Relaxed structures from a DFT study of these cases:
- interstitial P in PtSi (Pnma)
- P on Si's site in PtSi (Pnma)
- P on Pt's site in PtSi (Pnma)

They can include metastable forms and reference structures, such as a clean host or a free molecule. Learned potentials proposed many of the starting structures, and made any amorphous part.

A periodic cell (PPt96Si96), relaxed in PBEsol:
193
Lattice="-11.1608 10.8233 0 11.1608 10.8233 0 0 -10.8233 -11.8373" pbc="T T T"
Si -6.594 -0.902 -11.369
Si -0.998 -8.128 -11.333
Si -0.989 -4.503 -11.329
Si 4.594 -4.505 -11.342
Si -0.989 -0.902 -11.326
Si 4.589 -0.902 -11.332
Si -6.575 2.704 -11.346
Si -0.989 2.7 -11.329
Si 4.594 2.701 -11.342
Si -0.998 6.325 -11.333
Si 4.585 6.315 -11.346
Si -1.114 9.921 -11.079
Pt -2.806 -6.288 -10.703
Pt 2.788 -6.337 -10.712
Pt -2.804 -2.701 -10.711
Pt 2.776 -2.704 -10.69
Pt -8.387 0.88 -10.719
Pt -2.804 0.897 -10.711
Pt 2.776 0.901 -10.69
Pt 8.339 0.911 -10.667
Pt -2.806 4.485 -10.703
Pt 2.788 4.533 -10.712
Pt -2.821 8.108 -10.667
Pt 2.774 8.14 -10.719
Pt -0.009 -6.334 -10.033
Pt -5.601 -2.702 -10.029
Pt -0.013 -2.698 -9.994
Pt 5.558 -2.705 -10.013
Pt -5.601 0.899 -10.029
Pt -0.013 0.894 -9.994
Pt 5.558 0.901 -10.013
Pt -5.593 4.513 -10.023
Pt -0.009 4.53 -10.033
Pt 5.568 4.507 -10.023
Pt -0.011 8.074 -9.929
Pt -0.011 11.769 -9.929
Si -3.799 -4.494 -9.395
Si 1.823 -4.531 -9.392
Si -3.795 -0.902 -9.395
Si 7.369 -0.902 -9.366
Si -9.361 2.694 -9.379
Si -3.799 2.69 -9.395
Si 1.823 2.727 -9.392
Si 7.372 2.732 -9.376
Si -3.789 6.287 -9.376
Si 1.8 6.326 -9.379
Si 1.776 9.921 -9.383
Si 1.793 -0.902 -9.35
Si -1.802 -2.712 -8.38
Si 3.775 -2.71 -8.371
Si -7.385 0.886 -8.396
Si -1.802 0.908 -8.38
Si 3.775 0.906 -8.371
Si -7.376 4.481 -8.395
Si -1.813 4.51 -8.404
Si 3.784 4.539 -8.395
Si 9.348 4.509 -8.404
Si 3.776 8.133 -8.396
Si -1.815 8.1 -8.349
Si -1.815 11.742 -8.349
Pt 0.007 -4.559 -7.82
Pt -5.589 -0.902 -7.754
Pt -5.583 2.698 -7.755
Pt 0.007 2.755 -7.82
Pt 5.578 6.321 -7.755
Pt 0.028 -0.902 -7.664
Pt 5.596 -0.902 -7.744
Pt 5.591 2.706 -7.749
Pt -5.57 6.314 -7.749
Pt 0.013 6.301 -7.717
Pt 0.022 9.921 -7.712
Pt 0.013 13.542 -7.717
Pt -2.809 -0.902 -7.099
Pt -8.354 2.68 -7.063
Pt -2.823 2.7 -7.08
Pt 2.816 2.747 -7.081
Pt -8.345 6.272 -7.081
Pt 2.807 6.339 -7.063
Pt 8.338 6.319 -7.08
Pt -2.773 9.921 -7.053
Pt 2.796 9.921 -7.058
Pt 2.819 -0.902 -7.045
Pt 8.37 2.724 -7.048
Pt -2.791 6.296 -7.048
Si 1.008 -2.79 -6.447
Si -4.588 0.897 -6.421
Si 6.584 0.91 -6.425
Si 1.008 0.986 -6.447
Si -10.154 4.497 -6.423
Si -4.611 4.501 -6.422
Si 1.007 4.522 -6.423
Si 6.55 4.518 -6.422
Si -4.577 8.11 -6.425
Si 0.992 8.115 -6.408
Si 6.573 8.122 -6.421
Si 0.992 11.727 -6.408
Si -1.02 2.961 -5.562
Si 10.14 6.059 -5.562
Si -1.078 -0.902 -5.444
Si -6.566 2.686 -5.426
Si 4.625 2.74 -5.434
Si -6.536 6.279 -5.434
Si 4.595 6.333 -5.426
Si -0.996 6.37 -5.432
Si -6.517 9.921 -5.443
Si -0.992 9.921 -5.414
Si 4.593 9.921 -5.429
Si -0.996 13.473 -5.432
Pt 2.883 1.003 -4.857
Pt -8.277 8.016 -4.857
Pt -2.795 0.869 -4.764
Pt -8.378 4.487 -4.78
Pt -2.825 4.499 -4.786
Pt 2.782 4.532 -4.78
Pt 8.335 4.521 -4.786
Pt -2.789 8.113 -4.786
Pt 2.786 8.122 -4.782
Pt 8.366 8.15 -4.764
Pt -2.789 11.729 -4.786
Pt 2.786 11.721 -4.782
Pt -0.028 -3.168 -4.266
Pt -0.028 1.365 -4.266
Pt -5.597 4.488 -4.095
Pt 5.564 4.531 -4.095
Pt -0.011 4.662 -4.085
Pt -5.543 8.108 -4.097
Pt 5.589 8.124 -4.105
Pt -0.003 8.151 -4.082
Pt -5.543 11.735 -4.097
Pt -0.003 11.692 -4.082
Pt 5.589 11.719 -4.105
Pt -0.011 15.181 -4.085
P 0.229 -0.902 -3.609
Si 2.355 -0.902 -3.576
Si 1.806 2.743 -3.46
Si -9.354 6.277 -3.46
Si -3.779 6.309 -3.453
Si -3.769 9.921 -3.454
Si -3.779 13.533 -3.453
Si -3.765 2.691 -3.448
Si 1.811 6.335 -3.446
Si 7.396 6.329 -3.448
Si 1.812 9.921 -3.449
Si 7.411 9.921 -3.434
Si 1.811 13.507 -3.446
Si -1.805 4.518 -2.462
Si 3.783 4.517 -2.456
Si -7.354 8.078 -2.468
Si -1.798 8.121 -2.456
Si 3.796 8.118 -2.464
Si -1.798 11.721 -2.456
Si 3.796 11.724 -2.464
Si -7.354 11.765 -2.468
Si -1.805 15.324 -2.462
Si 3.783 15.326 -2.456
Si -1.731 0.961 -2.446
Si 9.429 8.059 -2.446
Pt 0 2.801 -1.804
Pt -5.57 6.293 -1.824
Pt 5.592 6.332 -1.831
Pt 0.024 6.371 -1.794
Pt -5.569 9.921 -1.822
Pt 0.027 9.921 -1.802
Pt 5.569 9.921 -1.826
Pt 0.024 13.471 -1.794
Pt 5.592 13.511 -1.831
Pt -5.57 13.55 -1.824
Pt 0 17.042 -1.804
Pt -0.244 -0.902 -1.382
Pt -8.412 9.921 -1.188
Pt -2.796 2.723 -1.113
Pt 2.797 2.689 -1.144
Pt -2.772 6.318 -1.14
Pt 2.807 6.312 -1.129
Pt -2.77 9.921 -1.141
Pt 2.811 9.921 -1.129
Pt 8.25 9.921 -1.129
Pt -2.772 13.525 -1.14
Pt 2.807 13.531 -1.129
Pt -2.796 17.12 -1.113
Pt 2.797 17.154 -1.144
Si 0.954 0.952 -0.46
Si -4.591 4.501 -0.504
Si 0.994 4.547 -0.487
Si -4.591 8.115 -0.508
Si 0.997 8.139 -0.472
Si 6.576 8.114 -0.495
Si -4.591 11.728 -0.508
Si 0.997 11.704 -0.472
Si 6.576 11.729 -0.495
Si -4.591 15.342 -0.504
Si 0.994 15.295 -0.487
Si 0.954 18.891 -0.46

A periodic cell (PPt96Si96), relaxed in PBEsol:
193
Lattice="-11.1608 10.8233 0 11.1608 10.8233 0 0 -10.8233 -11.8373" pbc="T T T"
Si -0.944 9.921 -11.393
Si -0.982 -8.102 -11.333
Si -0.983 -4.504 -11.344
Si 4.575 -4.522 -11.33
Si -6.562 -0.902 -11.339
Si -0.982 -0.902 -11.347
Si 4.603 -0.902 -11.29
Si -6.577 2.687 -11.348
Si -0.983 2.7 -11.344
Si 4.575 2.718 -11.33
Si -0.982 6.299 -11.333
Si 4.584 6.332 -11.348
Pt 2.775 -6.326 -10.701
Pt -2.82 -6.182 -10.7
Pt -2.8 -2.676 -10.709
Pt 2.763 -2.715 -10.691
Pt -8.389 0.903 -10.711
Pt -2.8 0.872 -10.709
Pt 2.763 0.911 -10.691
Pt -2.82 4.379 -10.7
Pt 2.775 4.522 -10.701
Pt 2.771 8.116 -10.711
Pt 8.372 1.295 -10.5
Pt -2.788 7.724 -10.5
Pt -0.011 -6.324 -10.023
Pt -5.594 -2.699 -10.009
Pt -0.021 -2.708 -10.017
Pt 5.548 -2.744 -9.988
Pt -5.594 0.895 -10.009
Pt -0.021 0.904 -10.017
Pt 5.548 0.94 -9.988
Pt -5.616 4.494 -10.008
Pt -0.011 4.52 -10.023
Pt 5.545 4.525 -10.008
Pt 0.001 8.157 -10.03
Pt 0.001 11.686 -10.03
Si 7.37 -0.902 -9.452
Si -3.79 -4.455 -9.363
Si 1.804 -4.517 -9.379
Si -3.784 -0.902 -9.372
Si 1.804 -0.902 -9.382
Si -9.371 2.697 -9.38
Si -3.79 2.651 -9.363
Si 1.804 2.713 -9.379
Si 1.79 6.322 -9.38
Si 1.797 9.921 -9.381
Si 7.358 2.922 -9.25
Si -3.803 6.097 -9.25
Si -1.798 -2.707 -8.384
Si 3.769 -2.717 -8.371
Si -7.389 0.899 -8.388
Si -1.798 0.903 -8.384
Si 3.769 0.913 -8.371
Si -7.403 4.49 -8.377
Si -1.781 4.511 -8.377
Si 3.758 4.529 -8.377
Si 9.379 4.508 -8.377
Si 3.772 8.121 -8.388
Si -1.798 8.069 -8.342
Si -1.798 11.774 -8.342
Pt 0.018 -4.51 -7.757
Pt 5.618 -0.902 -7.771
Pt 0.018 2.706 -7.757
Pt -5.57 -0.902 -7.731
Pt 0.023 -0.902 -7.747
Pt -5.582 2.702 -7.738
Pt 5.555 2.724 -7.714
Pt -5.606 6.296 -7.714
Pt 0.014 6.338 -7.743
Pt 5.579 6.318 -7.738
Pt 0.01 9.921 -7.74
Pt 0.014 13.505 -7.743
Pt -2.769 -0.902 -7.076
Pt 2.821 -0.902 -7.063
Pt -8.365 2.689 -7.052
Pt -2.78 2.727 -7.085
Pt 2.791 2.726 -7.05
Pt -8.37 6.293 -7.05
Pt 2.796 6.33 -7.052
Pt 8.381 6.293 -7.085
Pt -2.759 9.921 -7.09
Pt 2.803 9.921 -7.06
Pt 8.383 2.748 -6.983
Pt -2.777 6.271 -6.983
Si 1.017 -2.704 -6.445
Si -4.616 0.907 -6.426
Si 1.017 0.9 -6.445
Si 6.586 0.903 -6.444
Si -10.166 4.499 -6.426
Si -4.6 4.499 -6.396
Si 0.995 4.52 -6.426
Si 6.56 4.52 -6.396
Si -4.575 8.117 -6.444
Si 0.995 8.13 -6.412
Si 6.545 8.112 -6.426
Si 0.995 11.712 -6.412
Si -0.971 2.719 -5.458
Si 10.19 6.301 -5.458
Si -0.985 -0.902 -5.424
Si -6.58 2.703 -5.415
Si 4.588 2.708 -5.415
Si -6.572 6.312 -5.415
Si -0.966 6.314 -5.409
Si 4.581 6.317 -5.415
Si -6.539 9.921 -5.445
Si -0.997 9.921 -5.431
Si 4.58 9.921 -5.407
Si -0.966 13.529 -5.409
Pt -2.791 0.959 -4.883
Pt 8.37 8.06 -4.883
Pt 2.815 0.914 -4.808
Pt -8.383 4.489 -4.781
Pt -2.801 4.489 -4.765
Pt 2.778 4.53 -4.781
Pt 8.36 4.53 -4.765
Pt -8.346 8.105 -4.808
Pt -2.798 8.112 -4.791
Pt 2.787 8.126 -4.773
Pt -2.798 11.73 -4.791
Pt 2.787 11.717 -4.773
Pt 0.054 -2.718 -4.141
Pt 0.054 0.914 -4.141
Pt -5.601 4.522 -4.091
Pt -0.004 4.508 -4.102
Pt 5.56 4.498 -4.091
Pt -5.573 8.118 -4.11
Pt -0.005 8.127 -4.098
Pt 5.579 8.113 -4.071
Pt -5.573 11.724 -4.11
Pt -0.005 11.716 -4.098
Pt 5.579 11.729 -4.071
Pt -0.004 15.335 -4.102
Si 7.29 9.921 -3.639
Si 1.887 -0.902 -3.501
Si -3.812 2.713 -3.467
Si 1.827 2.711 -3.467
Si -9.334 6.308 -3.467
Si -3.773 6.313 -3.465
Si 1.807 6.327 -3.452
Si 7.349 6.306 -3.467
Si -3.769 9.921 -3.477
Si -3.773 13.53 -3.465
Si 1.807 13.516 -3.452
Si 1.821 9.921 -3.438
Si -1.785 1.202 -2.635
Si 9.376 7.817 -2.635
Si -1.793 4.548 -2.469
Si 3.768 4.511 -2.459
Si -7.356 8.107 -2.473
Si -1.794 8.135 -2.479
Si -7.356 11.736 -2.473
Si -1.794 11.707 -2.479
Si -1.793 15.295 -2.469
Si 3.768 15.332 -2.459
Si 3.798 8.129 -2.436
Si 3.798 11.714 -2.436
P 8.95 9.921 -2.018
Pt 0.157 -0.902 -1.83
Pt 0.027 2.702 -1.835
Pt -5.56 6.327 -1.832
Pt 0.015 6.314 -1.83
Pt 5.557 6.274 -1.833
Pt -5.543 9.921 -1.833
Pt 0.026 9.921 -1.825
Pt -5.56 13.515 -1.832
Pt 0.015 13.529 -1.83
Pt 5.557 13.568 -1.833
Pt 0.027 17.14 -1.835
Pt 5.621 9.921 -1.748
Pt -2.769 6.362 -1.152
Pt -8.295 9.921 -1.157
Pt -2.768 9.921 -1.151
Pt -2.769 13.481 -1.152
Pt 2.804 2.71 -1.142
Pt -2.809 2.785 -1.122
Pt 2.79 6.32 -1.128
Pt 2.828 9.921 -1.111
Pt 2.79 13.522 -1.128
Pt -2.809 17.057 -1.122
Pt 2.804 17.133 -1.142
Si 0.988 0.916 -0.5
Si -4.603 4.54 -0.495
Si 0.994 4.515 -0.501
Si -4.588 8.124 -0.5
Si 0.994 8.121 -0.498
Si -4.588 11.719 -0.5
Si 0.994 11.722 -0.498
Si -4.603 15.302 -0.495
Si 0.994 15.327 -0.501
Si 0.988 18.926 -0.5
Si 6.567 7.957 -0.425
Si 6.567 11.886 -0.425
Pt 7.886 9.921 -0.073

A periodic cell (PPt96Si95), relaxed in PBEsol:
192
Lattice="-11.1608 10.8233 0 11.1608 10.8233 0 0 -10.8233 -11.8373" pbc="T T T"
Si -0.99 -8.116 -11.34
Si -0.99 -4.509 -11.336
Si 4.585 -4.508 -11.337
Si -6.568 -0.901 -11.338
Si -0.99 -0.903 -11.336
Si 4.585 -0.903 -11.337
Si -6.569 2.708 -11.339
Si -0.99 2.704 -11.34
Si 4.592 2.704 -11.339
Si -0.996 6.318 -11.343
Si 4.593 6.312 -11.338
Si -0.996 9.916 -11.343
Pt -2.805 -6.31 -10.7
Pt 2.777 -6.317 -10.701
Pt -2.805 -2.706 -10.698
Pt 2.774 -2.706 -10.7
Pt -8.388 0.898 -10.704
Pt -2.805 0.898 -10.7
Pt 2.777 0.906 -10.701
Pt 8.357 0.911 -10.698
Pt -2.804 4.501 -10.698
Pt 2.773 4.513 -10.704
Pt -2.813 8.117 -10.705
Pt 2.773 8.117 -10.702
Pt -0.013 -6.313 -10.013
Pt -5.598 -2.706 -10.015
Pt -0.015 -2.706 -10.009
Pt 5.561 -2.706 -10.011
Pt -5.596 0.904 -10.013
Pt -0.013 0.902 -10.013
Pt 5.569 0.896 -10.018
Pt -5.591 4.515 -10.018
Pt -0.017 4.514 -10.02
Pt 5.564 4.507 -10.013
Pt -0.016 8.117 -10.015
Pt -0.017 11.721 -10.02
Si -3.782 -4.509 -9.376
Si 1.8 -4.511 -9.374
Si -3.782 -0.902 -9.376
Si 1.8 -0.901 -9.374
Si 7.381 -0.9 -9.375
Si -9.362 2.703 -9.379
Si -3.781 2.702 -9.376
Si 1.799 2.709 -9.379
Si 7.38 2.71 -9.376
Si -3.78 6.312 -9.375
Si 1.798 6.315 -9.379
Si 1.798 9.92 -9.379
Si -1.803 -2.706 -8.376
Si 3.777 -2.706 -8.377
Si -7.383 0.903 -8.382
Si -1.8 0.903 -8.38
Si 3.783 0.901 -8.381
Si -7.378 4.511 -8.381
Si -1.798 4.513 -8.38
Si 3.778 4.508 -8.382
Si 9.361 4.508 -8.38
Si -1.802 8.117 -8.383
Si 3.777 8.117 -8.382
Si -1.798 11.722 -8.38
Pt 0.016 -4.509 -7.737
Pt -5.567 -0.902 -7.742
Pt 0.016 -0.903 -7.737
Pt 5.594 -0.903 -7.74
Pt -5.567 2.709 -7.743
Pt 0.015 2.708 -7.744
Pt 5.594 2.703 -7.743
Pt -5.567 6.315 -7.74
Pt 0.014 6.313 -7.743
Pt 5.594 6.314 -7.742
Pt 0.014 9.922 -7.743
Pt 0.015 13.527 -7.744
Pt -2.777 -0.897 -7.054
Pt 2.806 -0.901 -7.052
Pt -8.357 2.707 -7.057
Pt -2.775 2.711 -7.059
Pt 2.804 2.705 -7.057
Pt 8.386 2.701 -7.059
Pt -8.355 6.313 -7.052
Pt -2.776 6.315 -7.055
Pt 2.804 6.312 -7.058
Pt 8.383 6.308 -7.054
Pt -2.776 9.919 -7.055
Pt 2.804 9.923 -7.058
Si 0.989 -2.706 -6.407
Si -4.593 0.905 -6.419
Si 0.99 0.904 -6.417
Si 6.571 0.901 -6.417
Si -10.171 4.507 -6.417
Si -4.59 4.511 -6.417
Si 0.99 4.51 -6.418
Si 6.568 4.507 -6.419
Si -4.59 8.117 -6.416
Si 0.989 8.117 -6.42
Si 6.565 8.117 -6.42
Si 0.99 11.724 -6.418
Si -0.994 -0.896 -5.424
Si -6.573 2.708 -5.423
Si -0.99 2.708 -5.421
Si 4.588 2.703 -5.423
Si -6.569 6.313 -5.417
Si -0.99 6.314 -5.422
Si 4.585 6.312 -5.423
Si 10.167 6.308 -5.424
Si -6.569 9.922 -5.417
Si -0.99 9.921 -5.422
Si 4.585 9.923 -5.423
Si -0.99 13.527 -5.421
Pt -2.807 0.911 -4.786
Pt 2.775 0.904 -4.782
Pt -8.386 4.507 -4.782
Pt -2.802 4.512 -4.784
Pt 2.774 4.509 -4.783
Pt 8.354 4.501 -4.786
Pt -8.382 8.117 -4.78
Pt -2.803 8.117 -4.783
Pt 2.77 8.117 -4.784
Pt 8.321 8.117 -4.779
Pt -2.802 11.722 -4.784
Pt 2.774 11.726 -4.783
Pt -0.034 -2.706 -4.101
Pt -0.017 0.904 -4.097
Pt -5.593 4.506 -4.095
Pt -0.014 4.511 -4.096
Pt 5.56 4.511 -4.096
Pt -5.589 8.117 -4.094
Pt -0.015 8.117 -4.096
Pt 5.549 8.117 -4.097
Pt -5.593 11.729 -4.095
Pt -0.014 11.724 -4.096
Pt 5.56 11.724 -4.096
Pt -0.017 15.331 -4.097
Si 1.805 -0.899 -3.456
Si -3.779 2.711 -3.457
Si 1.799 2.706 -3.457
Si -9.356 6.311 -3.456
Si -3.778 6.314 -3.457
Si 1.797 6.313 -3.458
Si 7.352 6.292 -3.47
Si -3.778 9.921 -3.457
Si 1.797 9.922 -3.458
Si 7.352 9.943 -3.47
Si -3.779 13.524 -3.457
Si 1.799 13.529 -3.457
Si -1.804 0.908 -2.46
Si -1.8 4.514 -2.462
Si 3.776 4.507 -2.461
Si -7.377 8.117 -2.464
Si -1.799 8.117 -2.461
Si 3.77 8.117 -2.46
P 9.351 8.117 -2.48
Si -7.378 11.724 -2.461
Si -1.8 11.721 -2.462
Si 3.776 11.728 -2.461
Si -1.804 15.327 -2.46
Si 3.783 15.335 -2.461
Pt 0.016 -0.884 -1.819
Pt 0.014 2.709 -1.823
Pt -5.56 6.31 -1.822
Pt 0.014 6.314 -1.821
Pt 5.584 6.32 -1.823
Pt -5.56 9.925 -1.822
Pt 0.014 9.921 -1.821
Pt 5.584 9.915 -1.823
Pt -5.564 13.536 -1.822
Pt 0.014 13.526 -1.823
Pt 5.596 13.522 -1.822
Pt 0.016 17.118 -1.819
Pt -2.777 2.716 -1.136
Pt 2.806 2.701 -1.136
Pt -2.773 6.317 -1.135
Pt 2.8 6.31 -1.135
Pt -8.348 9.916 -1.138
Pt -2.773 9.918 -1.135
Pt 2.8 9.925 -1.135
Pt 8.366 9.939 -1.133
Pt -2.777 13.519 -1.136
Pt 2.806 13.534 -1.136
Pt -2.795 17.119 -1.133
Pt 2.813 17.142 -1.138
Si 0.992 0.903 -0.503
Si -4.59 4.507 -0.497
Si 0.99 4.51 -0.497
Si -4.589 8.117 -0.498
Si 0.988 8.117 -0.495
Si 6.56 8.117 -0.493
Si -4.59 11.728 -0.497
Si 0.99 11.725 -0.497
Si 6.582 11.716 -0.505
Si -4.579 15.342 -0.505
Si 0.992 15.332 -0.503
Si 0.988 18.941 -0.504

A periodic cell (PPt95Si96), relaxed in PBEsol:
192
Lattice="-11.1608 10.8233 0 11.1608 10.8233 0 0 -10.8233 -11.8373" pbc="T T T"
Si -0.987 -8.116 -11.343
Si -0.994 -4.511 -11.341
Si 4.586 -4.504 -11.331
Si -6.573 -0.904 -11.348
Si -0.994 -0.901 -11.341
Si 4.586 -0.907 -11.331
Si -6.573 2.707 -11.338
Si -0.987 2.705 -11.343
Si 4.587 2.705 -11.338
Si -0.984 6.297 -11.313
Si 4.587 6.316 -11.348
Si -0.984 9.938 -11.313
Pt -2.803 -6.315 -10.734
Pt 2.778 -6.316 -10.701
Pt -2.808 -2.706 -10.709
Pt 2.768 -2.706 -10.694
Pt -8.38 0.898 -10.7
Pt -2.803 0.903 -10.734
Pt 2.778 0.904 -10.701
Pt 8.355 0.937 -10.671
Pt -2.806 4.475 -10.671
Pt 2.781 4.513 -10.7
Pt -2.819 8.117 -10.667
Pt 2.777 8.117 -10.693
Pt -0.005 -6.316 -10.022
Pt -5.587 -2.706 -10.031
Pt -0.031 -2.706 -10.011
Pt 5.556 -2.706 -10.002
Pt -5.593 0.899 -10.026
Pt -0.005 0.904 -10.022
Pt 5.56 0.895 -10.01
Pt -5.601 4.517 -10.01
Pt -0.003 4.502 -10.007
Pt 5.568 4.513 -10.026
Pt -0.018 8.117 -10.027
Pt -0.003 11.733 -10.007
Si -3.791 -4.52 -9.404
Si 1.798 -4.511 -9.373
Si -3.791 -0.892 -9.404
Si 1.798 -0.901 -9.373
Si 7.381 -0.889 -9.363
Si -9.354 2.702 -9.376
Si -3.789 2.684 -9.372
Si 1.807 2.709 -9.376
Si 7.372 2.728 -9.372
Si -3.779 6.301 -9.363
Si 1.81 6.315 -9.367
Si 1.81 9.92 -9.367
Si -1.831 -2.706 -8.369
Si 3.772 -2.706 -8.367
Si -7.362 0.89 -8.376
Si -1.799 0.946 -8.417
Si 3.777 0.899 -8.374
Si -7.384 4.513 -8.374
Si -1.797 4.509 -8.372
Si 3.799 4.522 -8.376
Si 9.362 4.465 -8.417
Si -1.795 8.117 -8.367
Si 3.803 8.117 -8.369
Si -1.797 11.726 -8.372
Pt -0.002 -4.506 -7.759
Pt -0.002 -0.906 -7.759
Pt -5.569 -0.941 -7.745
Pt 5.594 -0.9 -7.734
Pt -5.569 2.696 -7.738
Pt 0.023 2.707 -7.739
Pt 5.592 2.715 -7.738
Pt -5.566 6.311 -7.734
Pt 0.016 6.319 -7.744
Pt 5.591 6.353 -7.745
Pt 0.016 9.916 -7.744
Pt 0.023 13.528 -7.739
Pt -2.806 -0.846 -7.125
Pt -8.354 2.7 -7.059
Pt 2.807 2.711 -7.059
Pt 8.354 6.257 -7.125
Pt 2.798 -0.9 -7.048
Pt -2.775 2.719 -7.049
Pt 8.386 2.693 -7.049
Pt -8.363 6.312 -7.048
Pt -2.774 6.313 -7.045
Pt 2.813 6.316 -7.047
Pt -2.774 9.922 -7.045
Pt 2.813 9.919 -7.047
Si 0.951 -2.706 -6.426
Si -4.602 0.882 -6.423
Si 0.987 0.896 -6.419
Si 6.569 0.908 -6.416
Si -10.173 4.515 -6.419
Si -4.592 4.504 -6.416
Si 0.996 4.518 -6.414
Si 6.559 4.53 -6.423
Si -4.596 8.117 -6.41
Si 1.005 8.117 -6.413
Si 0.996 11.717 -6.414
Si 6.819 8.117 -6.329
Si -1.004 -0.809 -5.476
Si 10.157 6.221 -5.476
Si -6.574 2.701 -5.419
Si -0.997 2.72 -5.421
Si 4.587 2.711 -5.419
Si -6.579 6.313 -5.414
Si -0.985 6.318 -5.418
Si 4.627 6.329 -5.436
Si -6.579 9.922 -5.414
Si -0.985 9.917 -5.418
Si 4.627 9.906 -5.436
Si -0.997 13.515 -5.421
Pt -2.81 0.852 -4.787
Pt 2.783 0.9 -4.787
Pt -8.378 4.511 -4.787
Pt -2.808 4.506 -4.777
Pt 2.78 4.515 -4.785
Pt 8.351 4.559 -4.787
Pt -8.457 8.117 -4.77
Pt -2.804 8.117 -4.782
Pt 2.799 8.117 -4.774
Pt -2.808 11.729 -4.777
Pt 2.78 11.719 -4.785
P 8.501 8.117 -4.297
Pt -0.188 -2.706 -4.178
Pt -0.001 0.945 -4.091
Pt -5.595 4.499 -4.096
Pt -0.015 4.517 -4.093
Pt 5.56 4.503 -4.094
Pt -5.615 8.117 -4.098
Pt -0.003 8.117 -4.096
Pt 5.619 8.117 -4.135
Pt -5.595 11.736 -4.096
Pt -0.015 11.718 -4.093
Pt 5.56 11.732 -4.094
Pt -0.001 15.29 -4.091
Si 1.776 -0.893 -3.466
Si -3.78 2.685 -3.467
Si 1.81 2.715 -3.462
Si -9.384 6.305 -3.466
Si -3.784 6.316 -3.463
Si 1.807 6.317 -3.456
Si -3.784 9.918 -3.463
Si 1.807 9.918 -3.456
Si -3.78 13.549 -3.467
Si 1.81 13.52 -3.462
Si 7.394 6.309 -3.416
Si 7.394 9.926 -3.416
Si -1.801 0.901 -2.468
Si -1.803 4.509 -2.464
Si 3.779 4.517 -2.462
Si -7.403 8.117 -2.471
Si -1.799 8.117 -2.467
Si 3.796 8.117 -2.47
Si -7.386 11.721 -2.465
Si -1.803 11.726 -2.464
Si 3.779 11.718 -2.462
Si -1.801 15.334 -2.468
Si 3.774 15.337 -2.465
Si 9.42 8.117 -2.175
Pt 0 -0.891 -1.838
Pt 0.021 2.717 -1.819
Pt -5.571 6.312 -1.832
Pt 0.016 6.315 -1.823
Pt 5.597 6.327 -1.816
Pt -5.571 9.923 -1.832
Pt 0.016 9.92 -1.823
Pt 5.597 9.908 -1.816
Pt -5.566 13.538 -1.823
Pt 0.021 13.518 -1.819
Pt 5.594 13.52 -1.823
Pt 0 17.125 -1.838
Pt -2.772 2.704 -1.149
Pt 2.806 2.707 -1.141
Pt -2.776 6.314 -1.147
Pt 2.811 6.322 -1.132
Pt -8.367 9.922 -1.137
Pt -2.776 9.921 -1.147
Pt 2.811 9.913 -1.132
Pt 8.367 9.984 -1.055
Pt -2.772 13.531 -1.149
Pt 2.806 13.528 -1.141
Pt -2.794 17.075 -1.055
Pt 2.794 17.137 -1.137
Si 0.995 0.907 -0.496
Si -4.596 4.508 -0.514
Si 0.996 4.516 -0.501
Si -4.591 8.117 -0.513
Si 0.989 8.117 -0.497
Si 6.571 8.117 -0.476
Si -4.596 11.727 -0.514
Si 0.996 11.719 -0.501
Si 6.56 11.734 -0.481
Si -4.6 15.324 -0.481
Si 0.995 15.328 -0.496
Si 0.995 18.941 -0.508
